Relaxed structures: Pb(111) on MgF2(101) (rutile structure)

The metal film is strained to fit the substrate, and the learned potential PET-MAD placed it. DFT then relaxed the substrate's upper half and the film's two nearest planes, with the rest of the film rigid.

The interface (64 F, 32 Mg and 40 Pb atoms), relaxed in r2SCAN+rVV10:
136
Lattice="0 -9.2085 0 11.0326 -4.6043 0 0 0 32.0333" pbc="T T F"
F 6.514 -10.591 5.502
F 3.756 -10.127 5.5
F 9.273 -10.127 5.5
F 0.998 -5.987 5.502
F 6.514 -5.987 5.502
F 3.756 -5.523 5.5
F 9.273 -5.523 5.5
F 0.998 -1.383 5.502
Mg 10.494 -11.379 6.284
Mg 2.221 -9.343 6.286
Mg 7.737 -9.343 6.286
Mg 4.978 -6.774 6.284
Mg 10.494 -6.774 6.284
Mg 2.221 -4.739 6.286
Mg 7.737 -4.739 6.286
Mg 4.978 -2.17 6.284
F 8.855 -12.411 6.948
F 0.58 -8.308 6.948
F 6.096 -8.308 6.948
F 3.339 -7.807 6.948
F 8.855 -7.807 6.948
F 0.58 -3.704 6.948
F 6.096 -3.704 6.948
F 3.339 -3.202 6.948
F 4.85 -10.604 8.078
F 10.367 -10.604 8.078
F 7.609 -10.116 8.079
F 4.85 -6 8.078
F 10.367 -6 8.078
F 2.093 -5.511 8.079
F 7.609 -5.511 8.079
F 2.093 -0.907 8.079
Mg 8.767 -11.539 8.786
Mg 0.492 -9.181 8.784
Mg 6.009 -9.181 8.784
Mg 3.251 -6.935 8.786
Mg 8.767 -6.935 8.786
Mg 0.492 -4.577 8.784
Mg 6.009 -4.577 8.784
Mg 3.251 -2.331 8.786
F 9.934 -12.904 9.56
F 4.418 -8.3 9.56
F 9.934 -8.3 9.56
F 1.66 -7.815 9.56
F 7.176 -7.815 9.56
F 4.418 -3.696 9.56
F 1.66 -3.21 9.56
F 7.176 -3.211 9.56
F 8.715 -10.623 10.574
F 5.955 -10.095 10.575
F 3.197 -6.018 10.576
F 8.714 -6.018 10.575
F 0.439 -5.492 10.575
F 5.956 -5.492 10.574
F 3.2 -1.414 10.574
F 0.44 -0.887 10.574
Mg 7.108 -11.486 11.335
Mg 4.349 -9.229 11.34
Mg 9.866 -9.231 11.337
Mg 1.59 -6.884 11.339
Mg 7.107 -6.884 11.339
Mg 4.35 -4.628 11.34
Mg 9.867 -4.625 11.336
Mg 1.595 -2.279 11.338
F 2.739 -8.312 12.047
F 8.259 -8.312 12.048
F 11.018 -7.801 12.043
F 8.258 -3.706 12.044
F 5.502 -3.199 12.048
F 11.015 -12.404 12.051
F 5.5 -7.802 12.052
F 2.744 -3.707 12.053
F 7.018 -10.611 13.165
F 4.255 -10.107 13.169
F 9.775 -10.101 13.172
F 1.5 -6.009 13.172
F 7.016 -6.006 13.169
F 4.26 -5.5 13.173
F 9.772 -5.5 13.165
F 1.496 -1.398 13.166
Mg 10.888 -11.615 13.844
Mg 2.611 -9.093 13.842
Mg 8.134 -9.098 13.84
Mg 5.374 -7.018 13.85
Mg 10.888 -7.011 13.828
Mg 2.619 -4.499 13.845
Mg 8.131 -4.492 13.832
Mg 5.378 -2.404 13.834
F 9.346 -12.428 14.6
F 1.063 -8.293 14.608
F 6.592 -8.298 14.602
F 3.826 -7.822 14.598
F 9.345 -7.811 14.595
F 1.073 -3.678 14.592
F 6.594 -3.677 14.604
F 3.836 -3.215 14.604
Pb 10.928 -13.367 17.494
Pb 9.831 -10.136 17.515
Pb 6.508 -9.672 17.541
Pb 8.756 -6.905 17.478
Pb 2.117 -6.01 17.512
Pb 7.623 -3.665 17.538
Pb 4.315 -3.235 17.539
Pb 1.03 -2.773 17.514
Pb 3.21 -9.22 17.581
Pb 5.447 -6.423 17.553
Pb 8.361 -8.901 20.324
Pb 10.543 -6.132 20.331
Pb 7.242 -5.671 20.325
Pb 3.939 -5.205 20.335
Pb 0.636 -4.759 20.285
Pb 9.438 -12.138 20.354
Pb 6.133 -11.66 20.402
Pb 5.036 -8.441 20.355
Pb 1.712 -7.986 20.36
Pb 2.818 -1.991 20.376
Pb 7.912 -10.823 23.365
Pb 4.603 -10.363 23.365
Pb 10.119 -8.061 23.365
Pb 6.809 -7.6 23.365
Pb 3.499 -7.14 23.365
Pb 0.19 -6.68 23.365
Pb 9.016 -4.838 23.365
Pb 5.706 -4.377 23.365
Pb 2.396 -3.917 23.365
Pb 1.293 -0.694 23.365
Pb 10.855 -13.279 26.225
Pb 9.751 -10.056 26.225
Pb 6.442 -9.595 26.225
Pb 3.132 -9.135 26.225
Pb 8.648 -6.833 26.225
Pb 5.338 -6.373 26.225
Pb 2.029 -5.912 26.225
Pb 7.545 -3.61 26.225
Pb 4.235 -3.15 26.225
Pb 0.925 -2.689 26.225

The strained film alone (40 Pb atoms), relaxed in r2SCAN+rVV10:
40
Lattice="0 -9.2085 0 11.0326 -4.6043 0 0 0 32.0333" pbc="T T F"
Pb 10.928 -13.367 17.494
Pb 9.831 -10.136 17.515
Pb 6.508 -9.672 17.541
Pb 8.756 -6.905 17.478
Pb 2.117 -6.01 17.512
Pb 7.623 -3.665 17.538
Pb 4.315 -3.235 17.539
Pb 1.03 -2.773 17.514
Pb 3.21 -9.22 17.581
Pb 5.447 -6.423 17.553
Pb 8.361 -8.901 20.324
Pb 10.543 -6.132 20.331
Pb 7.242 -5.671 20.325
Pb 3.939 -5.205 20.335
Pb 0.636 -4.759 20.285
Pb 9.438 -12.138 20.354
Pb 6.133 -11.66 20.402
Pb 5.036 -8.441 20.355
Pb 1.712 -7.986 20.36
Pb 2.818 -1.991 20.376
Pb 7.912 -10.823 23.365
Pb 4.603 -10.363 23.365
Pb 10.119 -8.061 23.365
Pb 6.809 -7.6 23.365
Pb 3.499 -7.14 23.365
Pb 0.19 -6.68 23.365
Pb 9.016 -4.838 23.365
Pb 5.706 -4.377 23.365
Pb 2.396 -3.917 23.365
Pb 1.293 -0.694 23.365
Pb 10.855 -13.279 26.225
Pb 9.751 -10.056 26.225
Pb 6.442 -9.595 26.225
Pb 3.132 -9.135 26.225
Pb 8.648 -6.833 26.225
Pb 5.338 -6.373 26.225
Pb 2.029 -5.912 26.225
Pb 7.545 -3.61 26.225
Pb 4.235 -3.15 26.225
Pb 0.925 -2.689 26.225

The substrate's slab alone (64 F and 32 Mg atoms), relaxed in r2SCAN+rVV10:
96
Lattice="0 -9.2085 0 11.0326 -4.6043 0 0 0 32.0333" pbc="T T F"
F 6.514 -10.591 5.502
F 3.756 -10.127 5.5
F 9.273 -10.127 5.5
F 0.998 -5.987 5.502
F 6.514 -5.987 5.502
F 3.756 -5.523 5.5
F 9.273 -5.523 5.5
F 0.998 -1.383 5.502
Mg 10.494 -11.379 6.284
Mg 2.221 -9.343 6.286
Mg 7.737 -9.343 6.286
Mg 4.978 -6.774 6.284
Mg 10.494 -6.774 6.284
Mg 2.221 -4.739 6.286
Mg 7.737 -4.739 6.286
Mg 4.978 -2.17 6.284
F 8.855 -12.411 6.948
F 0.58 -8.308 6.948
F 6.096 -8.308 6.948
F 3.339 -7.807 6.948
F 8.855 -7.807 6.948
F 0.58 -3.704 6.948
F 6.096 -3.704 6.948
F 3.339 -3.202 6.948
F 4.85 -10.604 8.078
F 10.367 -10.604 8.078
F 7.609 -10.116 8.079
F 4.85 -6 8.078
F 10.367 -6 8.078
F 2.093 -5.511 8.079
F 7.609 -5.511 8.079
F 2.093 -0.907 8.079
Mg 8.767 -11.539 8.786
Mg 0.492 -9.181 8.784
Mg 6.009 -9.181 8.784
Mg 3.251 -6.935 8.786
Mg 8.767 -6.935 8.786
Mg 0.492 -4.577 8.784
Mg 6.009 -4.577 8.784
Mg 3.251 -2.331 8.786
F 9.934 -12.904 9.56
F 4.418 -8.3 9.56
F 9.934 -8.3 9.56
F 1.66 -7.815 9.56
F 7.176 -7.815 9.56
F 4.418 -3.696 9.56
F 1.66 -3.21 9.56
F 7.176 -3.211 9.56
F 8.692 -10.602 10.561
F 5.934 -10.117 10.561
F 3.176 -5.998 10.561
F 8.692 -5.998 10.561
F 0.418 -5.512 10.561
F 5.934 -5.513 10.561
F 3.176 -1.394 10.561
F 0.418 -0.908 10.561
Mg 7.1 -11.483 11.335
Mg 4.343 -9.236 11.334
Mg 9.859 -9.236 11.334
Mg 1.584 -6.878 11.335
Mg 7.1 -6.878 11.335
Mg 4.343 -4.632 11.334
Mg 9.859 -4.632 11.334
Mg 1.584 -2.274 11.335
F 11.015 -12.416 12.043
F 2.74 -8.302 12.041
F 8.257 -8.302 12.041
F 5.499 -7.812 12.043
F 11.015 -7.812 12.043
F 2.74 -3.698 12.041
F 8.257 -3.698 12.041
F 5.499 -3.207 12.043
F 7.015 -10.613 13.174
F 4.258 -10.103 13.174
F 9.774 -10.103 13.174
F 1.499 -6.009 13.174
F 7.015 -6.009 13.174
F 4.258 -5.498 13.174
F 9.774 -5.498 13.174
F 1.499 -1.405 13.174
Mg 10.891 -11.642 13.835
Mg 2.616 -9.074 13.835
Mg 8.132 -9.074 13.835
Mg 5.375 -7.038 13.835
Mg 10.891 -7.038 13.835
Mg 2.616 -4.47 13.835
Mg 8.132 -4.47 13.835
Mg 5.375 -2.434 13.835
F 9.349 -12.421 14.618
F 1.076 -8.294 14.618
F 6.592 -8.294 14.618
F 3.833 -7.816 14.618
F 9.349 -7.816 14.618
F 1.076 -3.69 14.618
F 6.592 -3.69 14.618
F 3.833 -3.212 14.618

The strained film alone (40 Pb atoms), relaxed in r2SCAN+rVV10:
40
Lattice="0 -9.2085 0 11.0326 -4.6043 0 0 0 32.0333" pbc="T T F"
Pb 11.003 -13.514 16.761
Pb 9.9 -10.291 16.761
Pb 6.59 -9.831 16.761
Pb 3.28 -9.37 16.761
Pb 8.796 -7.068 16.761
Pb 5.486 -6.608 16.761
Pb 2.177 -6.147 16.761
Pb 7.693 -3.845 16.761
Pb 4.383 -3.385 16.761
Pb 1.073 -2.924 16.761
Pb 9.515 -12.289 19.561
Pb 8.412 -9.066 19.561
Pb 5.102 -8.606 19.561
Pb 1.793 -8.145 19.561
Pb 10.619 -6.303 19.561
Pb 7.309 -5.843 19.561
Pb 3.999 -5.383 19.561
Pb 0.689 -4.922 19.561
Pb 6.206 -2.62 19.561
Pb 2.896 -2.16 19.561
Pb 7.991 -10.962 22.587
Pb 4.681 -10.502 22.587
Pb 10.197 -8.2 22.587
Pb 6.888 -7.739 22.587
Pb 3.578 -7.279 22.587
Pb 0.268 -6.819 22.587
Pb 9.094 -4.977 22.587
Pb 5.784 -4.516 22.587
Pb 2.474 -4.056 22.587
Pb 1.371 -0.833 22.587
Pb 10.933 -13.418 25.447
Pb 9.83 -10.195 25.447
Pb 6.52 -9.735 25.447
Pb 3.21 -9.274 25.447
Pb 8.726 -6.972 25.447
Pb 5.417 -6.512 25.447
Pb 2.107 -6.051 25.447
Pb 7.623 -3.749 25.447
Pb 4.313 -3.289 25.447
Pb 1.003 -2.828 25.447
